Relaxed crystal structures

La2FeAlO6 (R-3), relaxed in r2SCAN:
{"group": "R-3", "cell": {"a": 5.488, "c": 13.284}, "sites": [["La", "6c", 0, 0, 0.2504], ["Fe", "3a", 0, 0, 0], ["Al", "3b", 0, 0, 0.5], ["O", "18f", 0.0099, 0.4499, 0.2482]]}

La2MgFeO6 (C2/m), relaxed in r2SCAN:
{"group": "C2/m", "cell": {"a": 9.628, "b": 5.388, "c": 5.484, "beta": 123.09}, "sites": [["La", "4i", 0.2471, 0, 0.7436], ["Mg", "2a", 0, 0, 0], ["Fe", "2d", 0, 0.5, 0.5], ["O", "4i", 0.246, 0, 0.168], ["O", "8j", 0.041, 0.2599, 0.3062]]}

Pr2MgFeO6 (C2/m), relaxed in r2SCAN:
{"group": "C2/m", "cell": {"a": 9.577, "b": 5.341, "c": 5.472, "beta": 122.9}, "sites": [["Pr", "4i", 0.2463, 0, 0.739], ["Mg", "2a", 0, 0, 0], ["Fe", "2d", 0, 0.5, 0.5], ["O", "4i", 0.2468, 0, 0.1661], ["O", "8j", 0.0448, 0.2587, 0.3098]]}
